Relaxed surfaces of Zn2Al3SiAsTe7 (Pm)

Miller indices refer to the conventional cell with roughly a = 7.2 Å, b = 8.4 Å, c = 7.2 Å, beta = 108.4°. A slab's termination, or an adsorbate's site, needn't be the most stable one. Unless it was free, the lattice is the bulk crystal's, which may come from another functional.

A (110) slab (6 Al, 2 As, 2 Si, 14 Te and 4 Zn atoms), relaxed in r2SCAN with the first 12 atoms held:
28
Lattice="7.1517 0 0 2.1042 10.9258 0 0 0 23.645" pbc="T T F"
Te 6.79 6.481 9.86
Te 2.113 1.123 9.982
Al 2.192 5.818 10.408
Zn 4.638 0.567 10.473
Te 5.945 2.753 11.113
Te 3.294 8.172 11.166
Te 2.113 4.191 12.479
Te 6.79 9.795 12.556
Zn 4.638 3.823 13.123
Al 2.192 9.393 13.317
Te 5.744 6.097 13.716
As 1.288 0.591 13.769
Te 4.121 8.648 6.969
Te 6.803 3.414 7.154
Zn 6.315 8.436 8.172
Te 7.825 10.503 8.297
Al 1.891 3.133 8.428
As 3.404 5.021 8.388
Al 3.084 9.789 8.987
Si 5.559 4.324 9.157
Al 8.156 5.474 14.517
Si 3.473 0.014 14.564
Al 7.255 1.941 15.308
Te 4.641 2.205 15.285
Zn 4.643 7.608 15.427
Te 2.051 7.752 15.399
Te 1.087 3.879 16.595
Te 5.746 9.583 16.624

A (010) slab (12 Al, 4 As, 4 Si, 28 Te and 8 Zn atoms), relaxed in r2SCAN:
56
Lattice="7.21 0 0 3.0355 13.6807 0 0 0 31.2088" pbc="T T F"
Te 8.921 9.474 6.718
Te 6.184 5.907 7.144
Al 8.314 7.22 7.488
Te 7.907 12.93 8.673
Zn 7.993 10.347 8.993
Te 2.672 6.054 9.22
Te 5.299 9.462 9.25
Te 7.144 2.534 9.283
Al 5.234 6.762 9.39
Zn 2.24 3.646 9.833
Al 9.91 13.585 9.947
Te 9.01 9.311 11.238
Si 4.106 10.328 11.337
Te 3.787 2.316 11.373
Si 6.037 3.536 11.391
As 6.381 5.856 11.407
As 4.409 12.708 11.425
Te 2.571 6.019 13.33
Al 5.11 6.722 13.32
Te 7.739 12.836 13.343
Al 3.068 13.538 13.344
Zn 7.773 10.186 13.38
Te 7.221 2.561 13.471
Zn 2.581 3.381 13.504
Te 5.208 9.4 13.474
Al 3.676 0.029 15.601
Te 3.856 2.602 15.631
Te 6.312 5.897 15.591
Al 1.589 6.87 15.608
Te 8.979 9.442 15.578
Te 4.225 12.737 15.618
Te 7.295 2.56 17.735
Te 5.134 9.402 17.738
Zn 7.704 10.221 17.705
Zn 2.65 3.346 17.828
Te 2.617 5.996 17.866
Al 5.155 6.697 17.865
Te 7.693 12.859 17.879
Al 3.023 13.562 17.889
As 6.496 5.868 19.784
Te 8.909 9.156 19.836
Si 3.95 10.377 19.818
As 4.293 12.697 19.802
Si 6.193 3.487 19.872
Te 3.887 2.47 19.971
Al 4.787 6.744 21.262
Zn 7.363 10.487 21.375
Al 3.147 13.603 21.819
Te 5.057 9.374 21.925
Te 7.387 2.621 21.959
Te 7.794 12.894 21.989
Zn 2.87 3.507 22.216
Te 2.784 6.089 22.536
Al 3.191 0.38 23.721
Te 4.097 12.747 24.065
Te 3.798 2.633 24.491

A (011) slab (6 Al, 2 As, 2 Si, 14 Te and 4 Zn atoms), relaxed in r2SCAN with the first 12 atoms held:
28
Lattice="7.21 0 0 -2.0872 10.8907 0 0 0 23.6773" pbc="T T F"
Te 6.055 3.857 9.883
Te 1.304 9.366 9.961
Zn 2.53 7.11 10.508
Al 0.026 1.567 10.714
Te 2.567 2.037 11.225
Te 5.087 7.629 11.155
Te 1.275 5.932 12.453
As 5.939 0.602 12.596
Al 5.148 9.45 13.142
Zn 2.53 3.782 13.194
Te 0.48 9.849 13.709
Te 5.087 4.305 13.838
Te 3.559 1.809 6.906
As -1.25 7.297 7.27
Zn 2.511 10.842 8.239
Te 2.595 5.607 8.3
Al 0.006 5.648 8.365
Te 0.02 0.063 8.486
Al 3.539 3.227 9.013
Si -1.006 8.658 9.047
Si 6.279 2.011 14.475
Al 1.52 7.535 14.486
Te 3.981 8.285 15.307
Zn 2.936 0.843 15.385
Te 1.315 2.836 15.385
Al 5.602 6.253 15.39
Te 5.19 1.15 16.538
Te 0.479 6.645 16.717

A (101) slab (9 Al, 3 As, 3 Si, 21 Te and 6 Zn atoms), relaxed in r2SCAN with the first 14 atoms held:
42
Lattice="8.4744 0 0 0 11.5425 0 0 0 25.11" pbc="T T F"
Te 4.237 4.276 11.403
Zn 2.099 5.745 11.524
Zn 6.375 5.745 11.524
Te 0 4.17 11.596
As 0 9.95 11.56
Te 4.237 10.084 11.575
Al 1.933 11.504 11.638
Al 6.542 11.504 11.638
Al 4.237 2.92 13.593
Si 0 8.798 13.63
Te 1.978 1.598 13.701
Te 6.497 1.598 13.701
Te 2.101 7.313 13.707
Te 6.374 7.313 13.707
Te 0 10.483 6.066
Te 4.237 4.406 6.744
Te 4.237 10.05 7.057
As 0 4.063 7.382
Zn 1.888 11.198 7.507
Zn 6.586 11.198 7.507
Al 2.113 5.294 7.916
Al 6.361 5.294 7.916
Al 4.237 8.72 9.283
Te 2.13 1.462 9.411
Te 6.345 1.462 9.411
Si 0 2.879 9.422
Te 1.949 7.395 9.38
Te 6.525 7.395 9.38
As 0 4.331 15.677
Te 4.237 4.338 15.813
Te 4.237 10.145 15.837
Zn 2.055 0.051 15.897
Zn 6.419 0.051 15.897
Al 1.971 5.773 15.948
Al 6.504 5.773 15.948
Te 0 9.94 15.887
Si 0 2.71 17.278
Al 4.237 8.161 17.45
Te 2.085 1.686 17.956
Te 6.39 1.686 17.956
Te 2.033 7.125 18.129
Te 6.441 7.125 18.129
